Relaxed structures: Pnma ZrGe(001) on P-6m2 WC(10-11)

2 cells of ZrGe(001) on 5 of WC(10-11), with [010] along [10-1-2]; the film is strained by +2.6% and −2.9% in the plane and +0.4% along its normal. The learned potential PET-MAD placed the film on the substrate, for up to three pairs of terminations. DFT then relaxed up to 6 Å on each side of the interface, with the rest of the substrate held and the rest of the film rigid, and the same atoms of each slab alone.

The interface (35 C, 20 Ge, 35 W and 20 Zr atoms), relaxed in r2SCAN+rVV10:
110
Lattice="0 7.5774 0 -7.2623 3.7887 0 0 0 40.32" pbc="T T F"
C -2.908 2.945 7.444
C -0.003 2.945 7.444
C -4.36 6.734 7.444
C -1.455 6.734 7.444
C -5.812 10.522 7.444
W -1.45 1.397 7.73
W -5.808 5.185 7.73
W -2.903 5.185 7.73
W -7.26 8.974 7.73
W -4.355 8.974 7.73
C -0.001 0.858 9.286
C -4.358 4.646 9.286
C -1.453 4.646 9.286
C -5.81 8.435 9.286
C -2.905 8.435 9.286
W -2.906 3.023 9.579
W -0.001 3.023 9.579
W -4.358 6.812 9.579
W -1.453 6.812 9.579
W -5.81 10.601 9.579
C -4.359 2.513 11.182
C -1.454 2.513 11.182
C -5.811 6.301 11.182
C -2.906 6.301 11.182
C -0.001 6.301 11.182
W 0 0.901 11.486
W -4.357 4.69 11.486
W -1.452 4.69 11.486
W -5.81 8.479 11.486
W -2.905 8.479 11.486
C -5.81 4.182 13.065
C -2.905 4.182 13.065
C 0 4.182 13.065
C -4.357 7.971 13.065
C -1.452 7.97 13.065
W -4.357 2.566 13.378
W -1.452 2.566 13.378
W -5.81 6.355 13.378
W -2.905 6.355 13.378
W 0 6.355 13.378
C -1.457 5.849 14.941
C -7.256 5.853 14.945
C -2.909 2.06 14.952
C -4.357 5.857 14.958
C -5.804 9.641 14.957
W -1.456 8.028 15.249
W -5.804 4.233 15.253
W -2.912 4.233 15.251
W -7.256 8.028 15.254
W -4.356 8.029 15.266
C -1.456 3.733 16.771
C -2.906 7.529 16.826
C -7.25 11.315 16.787
C -4.358 3.73 16.858
C -5.805 7.539 16.882
W -7.25 5.904 17.136
W -1.465 5.904 17.125
W -2.918 2.107 17.173
W -4.363 5.912 17.165
W -5.786 9.69 17.18
C -2.905 5.444 18.634
C -1.418 1.591 18.726
C -5.844 5.44 18.721
C -0.019 5.378 18.746
W -1.474 3.775 18.872
C -4.351 9.213 18.853
W -7.218 11.333 18.886
W -4.332 3.835 19.049
W -2.902 7.567 19.02
W -5.853 7.576 19.071
Zr -0.61 1.851 20.917
Zr -0.601 5.563 20.993
Ge -5.941 3.722 21.204
Ge -2.591 3.731 21.155
Ge -2.422 7.427 21.44
Zr -4.261 9.278 21.657
Ge -6.186 7.457 22.017
Zr -4.244 5.585 22.181
Zr -1.544 3.647 23.675
Ge -6.829 5.513 23.702
Ge -6.845 9.391 23.69
Zr -1.541 7.464 23.831
Ge -3.304 1.778 24.672
Ge -3.263 5.544 24.785
Zr -5.256 3.659 24.92
Zr -5.268 7.459 24.924
Zr -0.592 1.762 26.337
Zr -0.592 5.551 26.337
Ge -2.583 3.653 26.471
Ge -2.583 7.442 26.471
Ge -6.215 3.652 27.509
Ge -6.215 7.441 27.509
Zr -4.225 5.554 27.643
Zr -4.225 9.342 27.643
Zr -1.626 3.658 29.045
Zr -1.626 7.447 29.045
Ge -6.892 5.551 29.155
Ge -6.892 9.34 29.155
Ge -3.227 1.765 30.261
Zr -5.237 3.657 30.315
Ge -3.227 5.554 30.261
Zr -5.237 7.446 30.315
Zr -0.589 1.765 31.72
Zr -0.589 5.553 31.72
Ge -2.514 3.659 32.291
Ge -2.514 7.447 32.291
Zr -4.4 5.554 32.849
Zr -4.4 9.342 32.849
Ge -6.287 3.661 32.921
Ge -6.287 7.449 32.921

The strained slab of Pnma ZrGe(001) alone (20 Ge and 20 Zr atoms), relaxed in r2SCAN+rVV10:
40
Lattice="0 7.5774 0 -7.2623 3.7887 0 0 0 25.6" pbc="T T F"
Ge -2.701 3.664 6.805
Ge -2.701 7.452 6.805
Zr -0.834 1.77 6.92
Zr -0.834 5.559 6.92
Ge -6.232 3.67 7.697
Ge -6.232 7.459 7.697
Zr -4.206 5.558 8.078
Zr -4.206 9.347 8.078
Zr -1.627 3.666 9.45
Zr -1.627 7.455 9.45
Ge -6.911 5.56 9.555
Ge -6.911 9.348 9.555
Ge -3.287 1.769 10.648
Ge -3.287 5.558 10.648
Zr -5.299 3.666 10.708
Zr -5.299 7.455 10.708
Zr -0.612 1.779 12.147
Zr -0.612 5.567 12.147
Ge -2.603 3.669 12.282
Ge -2.603 7.458 12.282
Ge -6.235 3.669 13.32
Ge -6.235 7.457 13.32
Zr -4.245 5.57 13.454
Zr -4.245 9.359 13.454
Zr -1.646 3.674 14.855
Zr -1.646 7.463 14.855
Ge -6.912 5.568 14.965
Ge -6.912 9.356 14.965
Ge -3.247 1.782 16.071
Zr -5.256 3.673 16.125
Ge -3.247 5.57 16.071
Zr -5.256 7.462 16.125
Zr -0.609 1.781 17.53
Zr -0.609 5.57 17.53
Ge -2.533 3.675 18.102
Ge -2.533 7.464 18.102
Ge -6.307 3.677 18.732
Zr -4.42 5.57 18.659
Ge -6.307 7.466 18.732
Zr -4.42 9.359 18.659
